Relaxed structures from a DFT study of one Zn atom on free-standing monolayer h-BN with a six-atom hole (one ring) whose 6 rim atoms each carry one H

They can include metastable forms and reference structures, such as a clean host or a free molecule. Learned potentials proposed many of the starting structures, and made any amorphous part.

A slab (B33H6N33Zn), relaxed in r2SCAN+rVV10:
73
Lattice="14.9964 0 0 -7.4982 12.9873 0 0 0 14" pbc="T T F"
H 13.496 0.867 5.618
H 1.499 0.863 5.736
B 12.464 1.462 5.731
H 7.501 11.256 5.71
N 11.243 0.728 5.787
B 9.991 1.446 5.841
B 2.533 1.461 5.809
H 0.001 1.945 5.776
N 0.001 2.95 5.799
N 2.509 2.886 5.837
N 12.489 2.887 5.793
B -1.251 3.617 5.809
B 1.252 3.616 5.829
B 11.241 3.612 5.844
N -1.252 5.058 5.847
N 3.745 9.372 5.848
N 6.253 9.371 5.822
N 8.746 9.371 5.848
B 4.992 10.094 5.814
B 7.5 10.063 5.793
N 2.491 11.543 5.84
N 4.944 11.511 5.781
H 5.814 12.013 5.755
B 3.74 12.262 5.798
N 3.755 0.727 5.857
N 6.253 0.722 5.891
N 8.746 0.722 5.869
B 5.008 1.446 5.882
B 7.499 1.443 5.888
N 5.003 2.887 5.887
N 7.499 2.886 5.894
N 9.995 2.887 5.858
B 3.757 3.612 5.873
B 6.252 3.608 5.896
B 8.747 3.608 5.885
N 6.25 5.049 5.898
N 8.748 5.049 5.894
N 1.254 5.058 5.858
N 3.753 5.052 5.884
N 11.246 5.052 5.872
B -2.5 5.774 5.868
B 0.001 5.775 5.862
B 2.502 5.774 5.875
B 5.001 5.771 5.89
B 7.499 5.769 5.894
B 9.998 5.771 5.888
N -2.498 7.215 5.883
N 0.001 7.216 5.879
N 2.5 7.215 5.879
N 5 7.211 5.879
N 7.499 7.21 5.881
N 9.999 7.211 5.89
B -3.746 7.933 5.885
B -1.248 7.936 5.884
B 1.25 7.936 5.879
B 3.748 7.933 5.87
B 6.249 7.927 5.865
B 8.75 7.927 5.876
N -3.743 9.372 5.881
N -1.247 9.378 5.889
N 1.249 9.378 5.876
B -4.99 10.094 5.864
B -2.496 10.099 5.886
B 0.001 10.1 5.883
B 2.498 10.099 5.855
N -4.943 11.511 5.867
N -2.489 11.543 5.883
N 0.001 11.543 5.881
H -5.813 12.014 5.859
B -3.739 12.262 5.868
B -1.245 12.265 5.886
B 1.247 12.265 5.863
Zn 14.835 0.056 8.382

A slab (B33H6N33Zn), relaxed in r2SCAN+rVV10:
73
Lattice="14.9964 0 0 -7.4982 12.9873 0 0 0 14" pbc="T T F"
H 7.492 11.257 5.643
H 1.494 0.867 5.655
H 13.493 0.866 5.683
B 2.527 1.463 5.744
B 7.493 10.064 5.735
H -5.818 12.015 5.733
N 3.749 0.729 5.781
N 6.246 0.724 5.84
N 8.74 0.724 5.849
N 11.237 0.729 5.805
B 5.002 1.447 5.823
B 9.985 1.447 5.837
B 12.46 1.463 5.766
H -0.005 1.946 5.797
N 2.503 2.888 5.798
N 4.997 2.889 5.839
N 9.989 2.889 5.847
N 12.484 2.888 5.81
N -0.005 2.951 5.811
B -1.256 3.618 5.819
B 1.247 3.618 5.814
B 3.751 3.613 5.832
B 11.235 3.613 5.84
N -1.258 5.059 5.839
N 1.248 5.059 5.837
N 3.747 5.053 5.85
B -2.506 5.776 5.846
B -0.005 5.776 5.844
B 2.496 5.776 5.846
N -2.504 7.216 5.846
N 4.994 7.213 5.846
N 7.493 7.212 5.835
N 9.993 7.213 5.839
B -3.752 7.935 5.833
B -1.254 7.938 5.847
B 3.742 7.935 5.842
B 6.243 7.929 5.826
B 8.744 7.929 5.819
N -3.749 9.373 5.813
N -1.253 9.379 5.842
N 1.243 9.379 5.849
N 3.739 9.373 5.829
N 6.247 9.373 5.788
N 8.74 9.373 5.776
B -4.996 10.095 5.779
B -2.502 10.1 5.823
B -0.005 10.101 5.846
B 2.492 10.1 5.838
B 4.986 10.096 5.802
N -4.948 11.513 5.757
N -2.496 11.544 5.814
N -0.005 11.544 5.844
N 2.486 11.544 5.832
N 4.938 11.513 5.794
H 5.808 12.015 5.777
B -3.745 12.263 5.781
B -1.251 12.266 5.834
B 1.241 12.266 5.843
B 3.735 12.263 5.809
B 7.493 1.445 5.852
N 7.493 2.888 5.858
B 6.246 3.61 5.854
B 8.74 3.61 5.857
N 6.244 5.051 5.857
N 8.742 5.051 5.858
N 11.24 5.053 5.851
B 4.995 5.772 5.853
B 7.493 5.77 5.853
B 9.992 5.772 5.852
N -0.005 7.218 5.852
N 2.494 7.216 5.85
B 1.244 7.938 5.851
Zn -7.481 12.968 8.357

A slab (B33H6N33Zn), relaxed in r2SCAN+rVV10:
73
Lattice="14.9964 0 0 -7.4982 12.9873 0 0 0 14" pbc="T T F"
H 7.5 11.264 5.635
H 1.498 0.874 5.73
H 13.498 0.876 5.662
B 7.499 10.071 5.734
N 4.943 11.521 5.75
H 5.813 12.023 5.722
N 3.754 0.737 5.841
N 11.242 0.737 5.788
B 2.532 1.471 5.809
B 9.99 1.455 5.837
B 12.465 1.471 5.755
H 0 1.954 5.843
N 12.489 2.896 5.819
B -1.251 3.626 5.844
N 7.499 7.22 5.847
B 6.248 7.937 5.83
B 8.749 7.937 5.836
N -3.744 9.381 5.845
N 3.744 9.381 5.822
N 6.252 9.38 5.777
N 8.745 9.38 5.794
B -4.991 10.103 5.814
B 2.497 10.108 5.835
B 4.991 10.103 5.779
N -4.943 11.521 5.813
N 2.491 11.552 5.824
H -5.813 12.023 5.797
B -3.74 12.271 5.836
B 1.247 12.274 5.849
B 3.74 12.271 5.783
N 6.252 0.732 5.877
N 8.745 0.732 5.857
B 5.007 1.455 5.871
B 7.499 1.453 5.875
N 2.508 2.896 5.854
N 5.003 2.897 5.883
N 7.499 2.896 5.882
N 9.994 2.897 5.855
N 0 2.958 5.855
B 1.252 3.626 5.861
B 3.756 3.621 5.878
B 6.251 3.618 5.886
B 8.746 3.618 5.874
B 11.241 3.621 5.851
N -1.253 5.067 5.865
N 1.254 5.067 5.875
N 3.752 5.061 5.885
N 6.25 5.059 5.882
N 8.747 5.059 5.876
N 11.245 5.061 5.869
B -2.5 5.784 5.868
B 0 5.784 5.874
B 2.501 5.784 5.878
B 5 5.78 5.877
B 7.499 5.778 5.871
B 9.997 5.78 5.87
N -2.499 7.224 5.87
N 0 7.226 5.877
N 2.499 7.224 5.87
N 4.999 7.221 5.856
N 9.998 7.221 5.859
B -3.747 7.943 5.858
B -1.249 7.946 5.872
B 1.249 7.946 5.87
B 3.747 7.943 5.85
N -1.248 9.388 5.869
N 1.248 9.388 5.86
B -2.496 10.108 5.858
B 0 10.109 5.865
N -2.49 11.552 5.856
N 0 11.552 5.865
B -1.246 12.274 5.867
Zn 7.423 12.936 8.365

A slab (B33H6N33Zn), relaxed in r2SCAN+rVV10:
73
Lattice="14.9964 0 0 -7.4982 12.9873 0 0 0 14" pbc="T T F"
H 7.496 11.258 5.62
H 1.495 0.868 5.67
H 13.498 0.867 5.726
B 2.529 1.464 5.745
B 7.496 10.065 5.718
H -5.816 12.017 5.747
N 3.751 0.731 5.774
N 6.249 0.725 5.813
N 8.742 0.725 5.817
N 11.24 0.731 5.792
B 5.004 1.449 5.804
B 7.496 1.447 5.822
B 9.987 1.449 5.815
B 12.463 1.464 5.778
H -0.002 1.947 5.822
N 2.505 2.889 5.792
N 5 2.89 5.815
N 7.496 2.889 5.83
N 9.992 2.89 5.83
N 12.486 2.889 5.815
N -0.002 2.952 5.825
B -1.254 3.619 5.824
B 1.249 3.619 5.811
B 3.754 3.615 5.813
B 6.248 3.611 5.828
B 8.743 3.611 5.835
B 11.238 3.615 5.831
N -1.256 5.061 5.83
N 1.251 5.061 5.819
N 3.749 5.055 5.823
N 6.247 5.053 5.831
N 8.744 5.053 5.84
N 11.242 5.055 5.841
B -2.503 5.778 5.835
B -0.002 5.778 5.825
B 2.498 5.778 5.819
B 4.997 5.774 5.825
B 7.496 5.772 5.832
B 9.994 5.774 5.839
N -2.502 7.218 5.83
N -0.003 7.22 5.824
N 2.496 7.218 5.816
N 4.996 7.214 5.816
N 7.496 7.214 5.817
N 9.995 7.215 5.83
B -3.75 7.936 5.822
B -1.252 7.94 5.824
B 1.246 7.94 5.817
B 3.745 7.936 5.808
B 6.245 7.93 5.802
B 8.746 7.931 5.809
N -3.747 9.375 5.804
N -1.251 9.381 5.817
N 1.245 9.381 5.811
N 3.741 9.375 5.793
N 6.249 9.374 5.764
N 8.742 9.374 5.77
B -4.994 10.097 5.777
B -2.499 10.102 5.807
B -0.003 10.103 5.813
B 2.494 10.102 5.801
B 4.989 10.097 5.772
N -4.946 11.514 5.765
N -2.493 11.546 5.798
N -0.003 11.546 5.811
N 2.488 11.546 5.798
N 4.941 11.514 5.767
H 5.811 12.017 5.756
B -3.743 12.265 5.777
B -1.249 12.268 5.808
B 1.244 12.268 5.809
B 3.738 12.265 5.785
Zn 7.586 12.823 8.38

A slab (B33H6N33Zn), relaxed in r2SCAN+rVV10:
73
Lattice="14.9964 0 0 -7.4982 12.9873 0 0 0 14" pbc="T T F"
H 1.499 0.868 5.636
H 13.496 0.868 5.649
B 2.531 1.465 5.734
B 12.463 1.465 5.737
H -0.001 1.949 5.744
H 7.497 11.26 5.696
N 3.753 0.731 5.788
N 6.25 0.726 5.842
N 8.744 0.726 5.839
N 11.241 0.731 5.786
B 5.005 1.45 5.825
B 7.497 1.447 5.847
B 9.988 1.45 5.822
N 2.506 2.89 5.778
N 5.001 2.891 5.834
N 9.993 2.891 5.833
N 12.487 2.89 5.778
N -0.001 2.954 5.765
B -1.253 3.62 5.783
B 1.25 3.62 5.782
B 3.754 3.615 5.821
B 11.239 3.616 5.82
N -1.255 5.062 5.814
N 1.252 5.062 5.814
N 3.75 5.055 5.84
N 11.243 5.055 5.84
B -2.502 5.778 5.834
B -0.002 5.778 5.823
B 2.499 5.778 5.832
N -2.501 7.218 5.846
N -0.002 7.22 5.84
N 2.497 7.218 5.842
B -3.749 7.937 5.847
B -1.251 7.94 5.845
B 1.247 7.94 5.842
B 3.746 7.937 5.842
B 6.246 7.931 5.842
B 8.747 7.931 5.845
N -3.746 9.375 5.838
N -1.25 9.382 5.847
N 1.246 9.382 5.843
N 3.742 9.375 5.83
N 6.25 9.375 5.811
N 8.743 9.375 5.814
B -4.993 10.098 5.817
B -2.498 10.103 5.839
B -0.002 10.103 5.845
B 2.495 10.102 5.833
B 4.99 10.098 5.811
B 7.497 10.067 5.774
N -4.945 11.515 5.802
N -2.492 11.546 5.83
N -0.002 11.547 5.843
N 2.489 11.546 5.823
N 4.942 11.515 5.796
H -5.816 12.017 5.785
H 5.812 12.017 5.782
B -3.742 12.266 5.804
B -1.248 12.268 5.838
B 1.245 12.268 5.835
B 3.738 12.265 5.799
N 7.497 2.89 5.854
B 6.249 3.612 5.852
B 8.744 3.612 5.852
N 6.248 5.053 5.859
N 8.746 5.053 5.86
B 4.998 5.774 5.853
B 7.497 5.772 5.86
B 9.995 5.774 5.854
N 4.997 7.215 5.851
N 7.497 7.214 5.853
N 9.996 7.215 5.855
Zn 0.035 0.084 8.364
